Relaxed structures from a DFT study of the etch step *Sr + *OH + HCl(g) → *Sr-Cl + H2O(g) (HCl turning OH into H2O, with its Cl going to Sr; once the site has reacted with 1 HCl) on bare tetragonal SrTiO3(001), SrO-ended

They can include metastable forms and reference structures, such as a clean host or a free molecule. Learned potentials proposed many of the starting structures, and made any amorphous part.

A slab (ClHO56Sr24Ti16), relaxed in r2SCAN+rVV10 with the first 40 atoms held:
98
Lattice="11.0046 0 0 0 11.0046 0 0 0 25" pbc="T T F"
O 5.495 0.001 6
O 10.998 0.001 6
O 2.754 2.752 6
O 8.257 2.752 6
O 5.495 5.503 6
O 10.998 5.503 6
O 2.754 8.255 6
O 8.257 8.255 6
Sr 2.751 0.003 6.193
Sr 8.253 0.003 6.193
Sr 5.499 2.754 6.193
Sr 11.001 2.754 6.193
Sr 2.751 5.505 6.193
Sr 8.253 5.505 6.193
Sr 5.499 8.256 6.193
Sr 11.001 8.256 6.193
Ti 5.501 0.002 7.918
Ti 11.003 0.002 7.918
Ti 2.749 2.753 7.918
Ti 8.252 2.753 7.918
Ti 5.501 5.505 7.918
Ti 11.003 5.505 7.918
Ti 2.749 8.256 7.918
Ti 8.252 8.256 7.918
O 4.061 1.313 7.957
O 9.564 1.313 7.957
O 1.31 1.441 7.95
O 6.812 1.441 7.95
O 4.188 4.064 7.957
O 9.69 4.064 7.957
O 1.437 4.192 7.951
O 6.939 4.192 7.951
O 4.061 6.816 7.957
O 9.564 6.816 7.957
O 1.31 6.943 7.95
O 6.812 6.943 7.95
O 4.188 9.567 7.957
O 9.69 9.567 7.957
O 1.437 9.694 7.951
O 6.939 9.694 7.951
Sr 2.801 0.002 9.934
O 5.506 0.008 9.911
Sr 8.196 0.003 9.924
O 2.69 2.694 9.924
O 8.271 2.719 9.918
Sr 5.501 2.751 9.928
Sr 10.998 2.805 9.93
O 0.013 5.506 9.91
Sr 2.745 5.508 9.922
O 5.527 5.524 9.888
Sr 8.247 5.497 9.919
Sr 0.005 8.2 9.929
Sr 5.498 8.249 9.92
O 2.714 8.274 9.918
O 8.251 8.26 9.903
O 0.05 0.053 9.973
O 4.077 4.198 11.761
O 4.178 6.938 11.85
Ti 11 11 11.818
Ti 5.494 0 11.926
O 6.931 1.32 11.891
O 4.171 1.421 11.879
Ti 8.263 2.748 11.943
O 1.304 4.059 11.89
O 6.823 4.072 11.852
O 9.565 4.188 11.858
Ti 0.002 5.491 11.93
Ti 5.493 5.491 11.878
O 1.426 6.822 11.895
O 6.93 6.826 11.851
O 9.684 6.934 11.863
Ti 8.248 8.244 11.902
Ti 2.749 8.262 11.941
O 6.82 9.577 11.869
O 4.071 9.684 11.866
O 9.573 9.698 11.852
O 9.707 1.423 11.971
Ti 2.755 2.754 11.956
O 1.299 9.587 11.954
O 1.402 1.293 12.144
Sr 8.229 5.501 13.636
Sr 5.507 8.224 13.634
Sr 5.511 2.784 13.659
Sr 2.801 5.507 13.653
Sr 10.97 8.192 13.671
Sr 8.195 10.96 13.665
Sr 0.015 2.826 13.774
O 8.228 2.808 13.832
O 2.94 2.944 13.781
O 5.489 5.496 13.796
O 10.971 5.492 13.832
O 2.803 8.24 13.833
O 8.23 8.23 13.807
Sr 2.846 11.002 13.785
O 5.49 10.984 13.833
O 10.694 10.696 14.017
H 0.126 0.119 14.779
Cl 1.278 1.267 16.035

A slab (Cl2H2O56Sr24Ti16), relaxed in r2SCAN+rVV10 with the first 40 atoms held:
100
Lattice="11.0046 0 0 0 11.0046 0 0 0 25" pbc="T T F"
O 5.495 0.001 6
O 10.998 0.001 6
O 2.754 2.752 6
O 8.257 2.752 6
O 5.495 5.503 6
O 10.998 5.503 6
O 2.754 8.255 6
O 8.257 8.255 6
Sr 2.751 0.003 6.193
Sr 8.253 0.003 6.193
Sr 5.499 2.754 6.193
Sr 11.001 2.754 6.193
Sr 2.751 5.505 6.193
Sr 8.253 5.505 6.193
Sr 5.499 8.256 6.193
Sr 11.001 8.256 6.193
Ti 5.501 0.002 7.918
Ti 11.003 0.002 7.918
Ti 2.749 2.753 7.918
Ti 8.252 2.753 7.918
Ti 5.501 5.505 7.918
Ti 11.003 5.505 7.918
Ti 2.749 8.256 7.918
Ti 8.252 8.256 7.918
O 4.061 1.313 7.957
O 9.564 1.313 7.957
O 1.31 1.441 7.95
O 6.812 1.441 7.95
O 4.188 4.064 7.957
O 9.69 4.064 7.957
O 1.437 4.192 7.951
O 6.939 4.192 7.951
O 4.061 6.816 7.957
O 9.564 6.816 7.957
O 1.31 6.943 7.95
O 6.812 6.943 7.95
O 4.188 9.567 7.957
O 9.69 9.567 7.957
O 1.437 9.694 7.951
O 6.939 9.694 7.951
Sr 2.802 0.005 9.928
O 5.508 0.013 9.907
Sr 8.201 0.001 9.925
O 2.702 2.704 9.924
O 8.261 2.733 9.912
Sr 5.498 2.758 9.926
Sr 10.999 2.814 9.925
O 0.008 5.51 9.912
Sr 2.745 5.509 9.928
O 5.519 5.505 9.895
Sr 8.249 5.5 9.921
Sr 0.006 8.196 9.935
Sr 5.497 8.246 9.923
O 2.703 8.277 9.919
O 8.264 8.264 9.91
O 0.051 0.014 9.966
O 4.055 4.202 11.813
O 4.195 6.944 11.836
O 4.063 9.698 11.847
Ti 0.001 11.003 11.804
O 6.947 1.305 11.878
O 4.189 1.439 11.883
O 9.72 1.442 11.915
Ti 8.255 2.75 11.929
O 1.288 4.044 11.882
O 6.806 4.054 11.863
O 9.552 4.198 11.864
Ti 0 5.501 11.945
Ti 5.494 5.5 11.891
O 1.443 6.806 11.909
O 6.946 6.808 11.856
O 9.698 6.949 11.882
Ti 8.253 8.247 11.917
Ti 2.749 8.255 11.949
O 6.809 9.563 11.86
O 9.565 9.719 11.897
Ti 5.503 11 11.911
Ti 2.751 2.756 11.952
O 1.284 9.578 12.005
O 1.42 1.28 12.075
Sr 5.497 2.775 13.663
Sr 10.997 2.786 13.706
Sr 2.784 5.505 13.678
Sr 8.233 5.496 13.652
Sr 5.509 8.225 13.651
Sr 10.957 8.228 13.744
Sr 2.889 10.987 13.741
Sr 8.184 10.983 13.681
O 8.241 2.779 13.826
O 2.848 2.877 13.814
O 5.489 5.498 13.805
O 10.974 5.467 13.833
O 2.859 8.229 13.817
O 8.215 8.235 13.811
O 5.501 10.989 13.821
O 10.694 10.92 14.031
H 0.2 0.093 14.836
Cl 1.644 0.593 16.352
H 0.942 9.964 16.623
Cl 0.353 8.693 16.741

A slab (Cl2H2O56Sr24Ti16), relaxed in r2SCAN+rVV10 with the first 40 atoms held:
100
Lattice="11.0046 0 0 0 11.0046 0 0 0 25" pbc="T T F"
O 5.495 0.001 6
O 10.998 0.001 6
O 2.754 2.752 6
O 8.257 2.752 6
O 5.495 5.503 6
O 10.998 5.503 6
O 2.754 8.255 6
O 8.257 8.255 6
Sr 2.751 0.003 6.193
Sr 8.253 0.003 6.193
Sr 5.499 2.754 6.193
Sr 11.001 2.754 6.193
Sr 2.751 5.505 6.193
Sr 8.253 5.505 6.193
Sr 5.499 8.256 6.193
Sr 11.001 8.256 6.193
Ti 5.501 0.002 7.918
Ti 11.003 0.002 7.918
Ti 2.749 2.753 7.918
Ti 8.252 2.753 7.918
Ti 5.501 5.505 7.918
Ti 11.003 5.505 7.918
Ti 2.749 8.256 7.918
Ti 8.252 8.256 7.918
O 4.061 1.313 7.957
O 9.564 1.313 7.957
O 1.31 1.441 7.95
O 6.812 1.441 7.95
O 4.188 4.064 7.957
O 9.69 4.064 7.957
O 1.437 4.192 7.951
O 6.939 4.192 7.951
O 4.061 6.816 7.957
O 9.564 6.816 7.957
O 1.31 6.943 7.95
O 6.812 6.943 7.95
O 4.188 9.567 7.957
O 9.69 9.567 7.957
O 1.437 9.694 7.951
O 6.939 9.694 7.951
Sr 2.8 0.004 9.929
O 5.508 0.014 9.908
Sr 8.201 0.002 9.923
O 2.697 2.7 9.926
O 8.262 2.731 9.913
Sr 5.501 2.757 9.926
Sr 10.998 2.812 9.926
O 0.01 5.511 9.913
Sr 2.745 5.509 9.927
O 5.52 5.509 9.894
Sr 8.25 5.499 9.921
Sr 0.006 8.197 9.935
Sr 5.498 8.245 9.921
O 2.706 8.274 9.918
O 8.26 8.259 9.907
O 0.055 0.027 9.966
O 4.056 4.205 11.802
O 4.196 6.947 11.839
O 4.06 9.701 11.847
Ti 11.003 11.001 11.807
O 6.947 1.305 11.882
O 4.188 1.439 11.884
O 9.724 1.448 11.921
Ti 8.261 2.748 11.933
O 1.286 4.04 11.884
O 6.806 4.054 11.862
O 9.55 4.204 11.862
Ti 0.002 5.499 11.944
Ti 5.496 5.497 11.888
O 1.446 6.803 11.91
O 6.948 6.807 11.855
O 9.702 6.952 11.884
Ti 8.255 8.246 11.913
Ti 2.749 8.255 11.946
O 6.806 9.562 11.861
O 9.557 9.721 11.874
Ti 5.502 10.999 11.911
Ti 2.752 2.754 11.954
O 1.281 9.572 11.988
O 1.42 1.276 12.102
Sr 8.233 5.496 13.649
Sr 5.51 8.222 13.646
Sr 0.007 2.795 13.725
Sr 5.502 2.777 13.659
Sr 2.792 5.504 13.675
Sr 10.963 8.224 13.745
Sr 2.888 10.982 13.748
Sr 8.179 10.972 13.676
O 8.242 2.785 13.828
O 2.867 2.897 13.809
O 5.489 5.497 13.804
O 10.975 5.467 13.836
O 2.851 8.24 13.82
O 8.218 8.239 13.808
O 5.496 10.986 13.823
O 10.68 10.848 14.003
H 0.169 0.12 14.791
Cl 1.5 0.844 16.259
H 0.876 10.141 16.603
Cl 0.395 8.848 16.753

A slab (Cl2H2O56Sr24Ti16), relaxed in r2SCAN+rVV10 with the first 40 atoms held:
100
Lattice="11.0046 0 0 0 11.0046 0 0 0 25" pbc="T T F"
O 5.495 0.001 6
O 10.998 0.001 6
O 2.754 2.752 6
O 8.257 2.752 6
O 5.495 5.503 6
O 10.998 5.503 6
O 2.754 8.255 6
O 8.257 8.255 6
Sr 2.751 0.003 6.193
Sr 8.253 0.003 6.193
Sr 5.499 2.754 6.193
Sr 11.001 2.754 6.193
Sr 2.751 5.505 6.193
Sr 8.253 5.505 6.193
Sr 5.499 8.256 6.193
Sr 11.001 8.256 6.193
Ti 5.501 0.002 7.918
Ti 11.003 0.002 7.918
Ti 2.749 2.753 7.918
Ti 8.252 2.753 7.918
Ti 5.501 5.505 7.918
Ti 11.003 5.505 7.918
Ti 2.749 8.256 7.918
Ti 8.252 8.256 7.918
O 4.061 1.313 7.957
O 9.564 1.313 7.957
O 1.31 1.441 7.95
O 6.812 1.441 7.95
O 4.188 4.064 7.957
O 9.69 4.064 7.957
O 1.437 4.192 7.951
O 6.939 4.192 7.951
O 4.061 6.816 7.957
O 9.564 6.816 7.957
O 1.31 6.943 7.95
O 6.812 6.943 7.95
O 4.188 9.567 7.957
O 9.69 9.567 7.957
O 1.437 9.694 7.951
O 6.939 9.694 7.951
Sr 2.791 0.017 9.938
O 5.524 0.024 9.887
O 2.668 2.716 9.926
Sr 5.492 2.748 9.929
O 8.272 2.73 9.902
Sr 0 2.754 9.941
Sr 2.791 5.518 9.938
O 5.524 5.526 9.886
Sr 8.194 5.5 9.924
O 2.668 8.219 9.925
Sr 5.493 8.25 9.929
O 8.271 8.232 9.901
Sr 0 8.256 9.94
Sr 8.194 11.002 9.923
O 0.067 0.037 9.968
O 0.067 5.538 9.968
O 6.8 4.051 11.844
O 4.053 4.22 11.764
O 9.538 4.227 11.831
Ti 11.003 5.482 11.829
O 6.8 9.554 11.845
O 4.054 9.722 11.762
O 9.538 9.729 11.829
Ti 11.003 10.985 11.828
O 6.952 1.301 11.854
O 4.196 1.449 11.854
O 9.732 1.45 11.924
Ti 8.258 2.738 11.92
Ti 5.481 5.492 11.889
O 6.952 6.803 11.854
O 4.196 6.952 11.852
O 9.732 6.952 11.924
Ti 8.257 8.24 11.92
Ti 5.481 10.995 11.889
Ti 2.753 2.763 11.986
O 1.253 4.034 11.969
Ti 2.754 8.265 11.983
O 1.254 9.537 11.966
O 1.429 1.258 12.136
O 1.43 6.761 12.133
Sr 5.528 2.747 13.655
Sr 8.165 5.464 13.66
Sr 5.528 8.25 13.656
Sr 8.165 10.966 13.659
Sr 2.894 0.004 13.818
Sr 10.967 2.721 13.801
O 8.219 2.762 13.804
O 2.985 2.915 13.792
Sr 2.895 5.511 13.816
O 5.495 5.483 13.8
Sr 10.967 8.226 13.798
O 8.219 8.264 13.804
O 2.986 8.417 13.789
O 5.495 10.985 13.801
O 10.657 5.244 13.99
O 10.655 10.747 13.987
H 0.133 0.106 14.759
H 0.133 5.614 14.76
Cl 1.294 1.194 16.008
Cl 1.293 6.715 16.004

A slab (Cl2H2O56Sr24Ti16), relaxed in r2SCAN+rVV10 with the first 40 atoms held:
100
Lattice="11.0046 0 0 0 11.0046 0 0 0 25" pbc="T T F"
O 5.495 0.001 6
O 10.998 0.001 6
O 2.754 2.752 6
O 8.257 2.752 6
O 5.495 5.503 6
O 10.998 5.503 6
O 2.754 8.255 6
O 8.257 8.255 6
Sr 2.751 0.003 6.193
Sr 8.253 0.003 6.193
Sr 5.499 2.754 6.193
Sr 11.001 2.754 6.193
Sr 2.751 5.505 6.193
Sr 8.253 5.505 6.193
Sr 5.499 8.256 6.193
Sr 11.001 8.256 6.193
Ti 5.501 0.002 7.918
Ti 11.003 0.002 7.918
Ti 2.749 2.753 7.918
Ti 8.252 2.753 7.918
Ti 5.501 5.505 7.918
Ti 11.003 5.505 7.918
Ti 2.749 8.256 7.918
Ti 8.252 8.256 7.918
O 4.061 1.313 7.957
O 9.564 1.313 7.957
O 1.31 1.441 7.95
O 6.812 1.441 7.95
O 4.188 4.064 7.957
O 9.69 4.064 7.957
O 1.437 4.192 7.951
O 6.939 4.192 7.951
O 4.061 6.816 7.957
O 9.564 6.816 7.957
O 1.31 6.943 7.95
O 6.812 6.943 7.95
O 4.188 9.567 7.957
O 9.69 9.567 7.957
O 1.437 9.694 7.951
O 6.939 9.694 7.951
Sr 2.807 0.007 9.932
O 5.51 0.008 9.914
Sr 8.191 0.002 9.931
O 2.702 2.703 9.923
O 8.274 2.71 9.921
Sr 5.498 2.75 9.928
Sr 10.998 2.805 9.929
O 0.014 5.507 9.907
Sr 2.753 5.506 9.922
O 5.51 5.519 9.894
Sr 8.244 5.499 9.922
Sr 0.003 8.205 9.924
O 2.727 8.266 9.914
Sr 5.5 8.251 9.922
O 8.255 8.269 9.908
O 0.019 0.051 9.966
O 6.799 4.053 11.841
O 4.053 4.209 11.805
O 9.558 4.203 11.848
Ti 11.003 11.004 11.805
Ti 5.503 0.001 11.942
O 6.951 1.3 11.917
O 4.192 1.442 11.877
Ti 8.256 2.748 11.949
O 1.298 4.053 11.887
Ti -0.001 5.502 11.914
Ti 5.501 5.494 11.89
O 1.444 6.807 11.886
O 6.947 6.806 11.854
O 4.195 6.956 11.861
O 9.701 6.951 11.856
Ti 2.752 8.258 11.928
Ti 8.25 8.251 11.916
O 1.285 9.568 11.912
O 6.799 9.556 11.881
O 4.045 9.707 11.869
O 9.563 9.716 11.89
O 9.722 1.432 12.006
Ti 2.756 2.754 11.952
O 1.421 1.281 12.073
Sr 5.51 2.776 13.677
Sr 10.991 2.879 13.741
Sr 2.788 5.496 13.658
Sr 8.233 5.505 13.652
Sr 5.505 8.231 13.652
Sr 10.993 8.184 13.676
Sr 2.807 10.985 13.728
Sr 8.233 10.96 13.738
O 2.88 2.865 13.81
O 8.225 2.858 13.82
O 5.49 5.494 13.804
O 10.978 5.502 13.822
O 8.232 8.217 13.809
O 2.778 8.252 13.828
O 5.462 10.979 13.836
O 10.884 10.694 14.017
H 0.111 0.188 14.816
Cl 0.749 1.586 16.302
H 10.077 0.926 16.605
Cl 8.795 0.391 16.737

A slab (Cl2O55Sr24Ti16), relaxed in r2SCAN+rVV10 with the first 40 atoms held:
97
Lattice="11.0046 0 0 0 11.0046 0 0 0 25" pbc="T T F"
O 5.495 0.001 6
O 10.998 0.001 6
O 2.754 2.752 6
O 8.257 2.752 6
O 5.495 5.503 6
O 10.998 5.503 6
O 2.754 8.255 6
O 8.257 8.255 6
Sr 2.751 0.003 6.193
Sr 8.253 0.003 6.193
Sr 5.499 2.754 6.193
Sr 11.001 2.754 6.193
Sr 2.751 5.505 6.193
Sr 8.253 5.505 6.193
Sr 5.499 8.256 6.193
Sr 11.001 8.256 6.193
Ti 5.501 0.002 7.918
Ti 11.003 0.002 7.918
Ti 2.749 2.753 7.918
Ti 8.252 2.753 7.918
Ti 5.501 5.505 7.918
Ti 11.003 5.505 7.918
Ti 2.749 8.256 7.918
Ti 8.252 8.256 7.918
O 4.061 1.313 7.957
O 9.564 1.313 7.957
O 1.31 1.441 7.95
O 6.812 1.441 7.95
O 4.188 4.064 7.957
O 9.69 4.064 7.957
O 1.437 4.192 7.951
O 6.939 4.192 7.951
O 4.061 6.816 7.957
O 9.564 6.816 7.957
O 1.31 6.943 7.95
O 6.812 6.943 7.95
O 4.188 9.567 7.957
O 9.69 9.567 7.957
O 1.437 9.694 7.951
O 6.939 9.694 7.951
Sr 2.822 0.001 9.933
O 5.498 0.009 9.912
O 2.688 2.68 9.913
Sr 5.522 2.748 9.934
O 8.295 2.697 9.927
Sr 10.976 2.82 9.926
Sr 2.742 5.516 9.919
O 5.536 5.538 9.877
Sr 8.25 5.486 9.928
O 11.001 5.51 9.908
Sr 0 8.165 9.938
Sr 5.506 8.241 9.926
O 2.692 8.293 9.925
O 8.281 8.284 9.916
Sr 8.17 11.001 9.931
O 0.034 0.058 9.981
O 4.048 4.238 11.716
O 1.243 4.006 11.84
O 6.785 4.037 11.839
O 6.958 6.8 11.842
O 4.201 6.973 11.835
Ti 0.002 11.001 11.779
O 6.972 1.276 11.888
O 4.219 1.469 11.896
Ti 2.763 2.741 11.924
O 9.512 4.223 11.87
Ti 0.005 5.442 11.939
Ti 5.5 5.468 11.861
O 1.446 6.79 11.895
O 9.709 6.957 11.883
Ti 8.254 8.229 11.927
Ti 2.749 8.256 11.946
O 6.789 9.545 11.868
O 4.028 9.723 11.87
Ti 5.486 10.997 11.932
Ti 8.278 2.729 12.001
O 1.234 9.556 12.026
O 9.556 9.756 11.962
O 9.77 1.449 12.101
O 1.454 1.239 12.17
Sr 5.512 8.194 13.642
Sr 5.472 2.79 13.71
O 2.888 3.059 13.714
Sr 2.835 5.534 13.658
Sr 8.21 5.478 13.656
Sr 10.994 8.083 13.7
Sr 8.098 10.949 13.703
O 0.003 5.467 13.84
O 5.482 5.496 13.782
O 2.82 8.218 13.835
O 8.196 8.204 13.819
O 5.504 10.968 13.832
Sr 0.239 2.787 13.91
O 8.125 2.833 13.85
Sr 2.867 10.951 13.895
Cl 10.796 10.799 14.756
Cl 2.176 1.578 16.191

A slab (Cl2O55Sr24Ti16), relaxed in r2SCAN+rVV10 with the first 40 atoms held:
97
Lattice="11.0046 0 0 0 11.0046 0 0 0 25" pbc="T T F"
O 5.495 0.001 6
O 10.998 0.001 6
O 2.754 2.752 6
O 8.256 2.752 6
O 5.495 5.503 6
O 10.998 5.503 6
O 2.754 8.255 6
O 8.256 8.255 6
Sr 2.751 0.002 6.193
Sr 8.253 0.002 6.193
Sr 5.499 2.754 6.193
Sr 11.001 2.754 6.193
Sr 2.751 5.505 6.193
Sr 8.253 5.505 6.193
Sr 5.499 8.256 6.193
Sr 11.001 8.256 6.193
Ti 5.501 0.002 7.918
Ti 11.003 0.002 7.918
Ti 2.749 2.753 7.918
Ti 8.252 2.753 7.918
Ti 5.501 5.505 7.918
Ti 11.003 5.505 7.918
Ti 2.749 8.256 7.918
Ti 8.252 8.256 7.918
O 4.061 1.313 7.957
O 9.564 1.313 7.957
O 1.31 1.441 7.95
O 6.812 1.441 7.95
O 4.188 4.064 7.958
O 9.69 4.064 7.958
O 1.437 4.192 7.951
O 6.939 4.192 7.951
O 4.061 6.816 7.957
O 9.564 6.816 7.957
O 1.31 6.943 7.95
O 6.812 6.943 7.95
O 4.188 9.567 7.958
O 9.69 9.567 7.958
O 1.437 9.694 7.951
O 6.939 9.694 7.951
Sr 2.826 0.003 9.927
Sr 8.176 0.002 9.918
O 2.679 2.737 9.924
O 8.285 2.703 9.921
Sr 0 2.836 9.948
Sr 5.511 2.767 9.93
O 0.038 5.488 9.909
Sr 2.757 5.509 9.948
O 5.506 5.498 9.895
Sr 8.239 5.495 9.933
Sr 0.013 8.181 9.919
Sr 5.498 8.246 9.93
O 2.684 8.293 9.93
O 8.263 8.324 9.911
O 5.527 10.983 9.898
O 0.004 11.002 9.958
Ti 0.004 0.009 11.751
O 4.199 1.416 11.781
O 9.564 4.181 11.832
O 6.93 6.832 11.839
O 4.186 6.949 11.823
O 9.681 6.971 11.775
Ti 5.496 0.007 11.899
O 6.946 1.317 11.878
O 6.82 4.073 11.854
O 4.061 4.189 11.852
Ti 5.482 5.493 11.903
Ti 10.993 5.507 11.935
O 1.421 6.826 11.931
Ti 8.25 8.244 11.919
O 6.829 9.585 11.884
O 4.068 9.692 11.869
O 1.409 1.277 12.019
Ti 2.747 2.745 11.959
Ti 8.278 2.756 11.96
O 1.308 4.069 12.015
Ti 2.749 8.238 11.976
O 9.602 9.731 12.035
O 9.726 1.405 12.056
O 1.28 9.605 12.069
Sr 5.506 8.222 13.645
Sr 2.879 0.015 13.706
Sr 5.507 2.756 13.657
Sr 8.202 5.508 13.666
Sr 10.947 8.134 13.705
Sr 8.135 11.002 13.678
O 5.496 0.021 13.821
O 2.958 2.631 13.777
O 8.201 2.818 13.839
Sr 2.793 5.47 13.833
O 5.492 5.526 13.803
O 10.765 5.604 13.768
O 2.861 8.209 13.841
O 8.223 8.188 13.818
Sr 0.032 2.968 13.918
Cl 10.99 10.997 14.845
Cl 1.465 4.29 16.125

A slab (Cl2O55Sr24Ti16), relaxed in r2SCAN+rVV10 with the first 40 atoms held:
97
Lattice="11.0046 0 0 0 11.0046 0 0 0 25" pbc="T T F"
O 5.5 0 6
O 11 0 6
O 2.75 2.75 6
O 8.26 2.75 6
O 5.5 5.5 6
O 11 5.5 6
O 2.75 8.25 6
O 8.26 8.25 6
Sr 2.75 0 6.19
Sr 8.25 0 6.19
Sr 5.5 2.75 6.19
Sr 11 2.75 6.19
Sr 2.75 5.5 6.19
Sr 8.25 5.5 6.19
Sr 5.5 8.26 6.19
Sr 11 8.26 6.19
Ti 5.5 0 7.92
Ti 11 0 7.92
Ti 2.75 2.75 7.92
Ti 8.25 2.75 7.92
Ti 5.5 5.5 7.92
Ti 11 5.5 7.92
Ti 2.75 8.26 7.92
Ti 8.25 8.26 7.92
O 4.06 1.31 7.96
O 9.56 1.31 7.96
O 1.31 1.44 7.95
O 6.81 1.44 7.95
O 4.19 4.06 7.96
O 9.69 4.06 7.96
O 1.44 4.19 7.95
O 6.94 4.19 7.95
O 4.06 6.82 7.96
O 9.56 6.82 7.96
O 1.31 6.94 7.95
O 6.81 6.94 7.95
O 4.19 9.57 7.96
O 9.69 9.57 7.96
O 1.44 9.69 7.95
O 6.94 9.69 7.95
Sr 2.824 0.002 9.929
Sr 8.175 0 9.922
O 2.681 2.736 9.925
O 8.283 2.701 9.922
Sr 5.51 2.763 9.932
Sr 11.002 2.832 9.949
O 0.038 5.485 9.911
Sr 2.753 5.507 9.946
O 5.506 5.493 9.896
Sr 8.237 5.495 9.932
Sr 0.013 8.179 9.917
Sr 5.497 8.243 9.929
O 2.682 8.294 9.933
O 8.261 8.328 9.912
O 5.53 10.98 9.898
O 0.007 10.998 9.958
Ti 0.003 0.006 11.753
O 4.208 1.421 11.782
O 9.556 4.184 11.832
O 6.936 6.824 11.839
O 4.193 6.953 11.823
O 9.688 6.976 11.773
Ti 5.494 0.004 11.902
O 6.954 1.308 11.879
O 6.813 4.063 11.857
O 4.053 4.195 11.857
Ti 5.478 5.49 11.905
Ti 10.99 5.504 11.936
O 1.428 6.816 11.938
Ti 8.248 8.241 11.92
O 6.823 9.577 11.89
O 4.062 9.697 11.871
O 1.418 1.266 12.017
Ti 2.745 2.742 11.962
Ti 8.275 2.754 11.96
O 1.3 4.059 12.018
Ti 2.747 8.235 11.978
O 9.594 9.736 12.035
O 9.735 1.411 12.057
O 1.272 9.596 12.073
Sr 5.505 8.217 13.648
Sr 2.876 0.01 13.711
Sr 5.507 2.751 13.661
Sr 8.198 5.505 13.668
Sr 10.94 8.131 13.708
Sr 8.135 11.001 13.68
O 5.496 0.023 13.823
O 2.957 2.628 13.778
O 8.203 2.814 13.84
Sr 2.79 5.468 13.837
O 5.493 5.528 13.804
O 10.76 5.6 13.769
O 2.866 8.21 13.844
O 8.227 8.185 13.819
Sr 0.024 2.967 13.918
Cl 10.988 10.994 14.846
Cl 1.464 4.29 16.126

A slab (Cl2O55Sr24Ti16), relaxed in r2SCAN+rVV10 with the first 40 atoms held:
97
Lattice="11.0046 0 0 0 11.0046 0 0 0 25" pbc="T T F"
O 5.495 0.001 6
O 10.998 0.001 6
O 2.754 2.752 6
O 8.257 2.752 6
O 5.495 5.503 6
O 10.998 5.503 6
O 2.754 8.255 6
O 8.257 8.255 6
Sr 2.751 0.003 6.193
Sr 8.253 0.003 6.193
Sr 5.499 2.754 6.193
Sr 11.001 2.754 6.193
Sr 2.751 5.505 6.193
Sr 8.253 5.505 6.193
Sr 5.499 8.256 6.193
Sr 11.001 8.256 6.193
Ti 5.501 0.002 7.918
Ti 11.003 0.002 7.918
Ti 2.749 2.753 7.918
Ti 8.252 2.753 7.918
Ti 5.501 5.505 7.918
Ti 11.003 5.505 7.918
Ti 2.749 8.256 7.918
Ti 8.252 8.256 7.918
O 4.061 1.313 7.957
O 9.564 1.313 7.957
O 1.31 1.441 7.95
O 6.812 1.441 7.95
O 4.188 4.064 7.957
O 9.69 4.064 7.957
O 1.437 4.192 7.951
O 6.939 4.192 7.951
O 4.061 6.816 7.957
O 9.564 6.816 7.957
O 1.31 6.943 7.95
O 6.812 6.943 7.95
O 4.188 9.567 7.957
O 9.69 9.567 7.957
O 1.437 9.694 7.951
O 6.939 9.694 7.951
Sr 2.825 0.004 9.927
O 2.676 2.727 9.912
O 8.282 2.72 9.92
Sr 5.514 2.766 9.926
Sr 10.99 2.826 9.924
O 0.023 5.485 9.899
Sr 2.756 5.507 9.928
O 5.505 5.502 9.898
Sr 8.243 5.488 9.936
Sr 0.019 8.184 9.916
O 2.7 8.3 9.927
O 8.259 8.327 9.928
O 5.528 10.98 9.912
Sr 8.179 11.001 9.938
Sr 5.506 8.249 9.952
O 0.002 10.987 9.958
O 4.192 1.482 11.782
O 4.032 4.218 11.838
O 6.971 6.781 11.844
O 4.208 6.969 11.848
O 9.747 6.97 11.785
Ti 10.988 10.996 11.752
Ti 5.489 -0.001 11.935
O 6.987 1.269 11.88
Ti 2.752 2.746 11.923
O 1.285 4.044 11.878
O 6.788 4.032 11.858
O 9.546 4.213 11.874
Ti 5.508 5.506 11.903
Ti 10.991 5.505 11.901
O 1.459 6.8 11.884
O 4.016 9.739 11.883
O 1.426 1.253 12.041
O 9.774 1.464 11.999
Ti 8.247 2.712 11.968
Ti 2.765 8.249 11.968
Ti 8.252 8.244 11.958
O 6.771 9.53 12.023
O 1.238 9.575 12.056
O 9.547 9.779 12.054
Sr 2.86 0.009 13.726
Sr 5.471 2.781 13.666
Sr 0.001 2.871 13.688
Sr 2.774 5.493 13.651
Sr 8.226 5.479 13.677
Sr 10.968 8.118 13.708
O 5.381 0.207 13.772
O 2.808 2.803 13.82
O 8.211 2.805 13.839
O 5.485 5.503 13.807
O 10.987 5.507 13.823
O 8.371 8.045 13.78
O 2.814 8.192 13.842
Sr 5.514 8.182 13.853
Sr 8.01 10.91 13.915
Cl 10.997 0.018 14.837
Cl 6.697 9.508 16.146
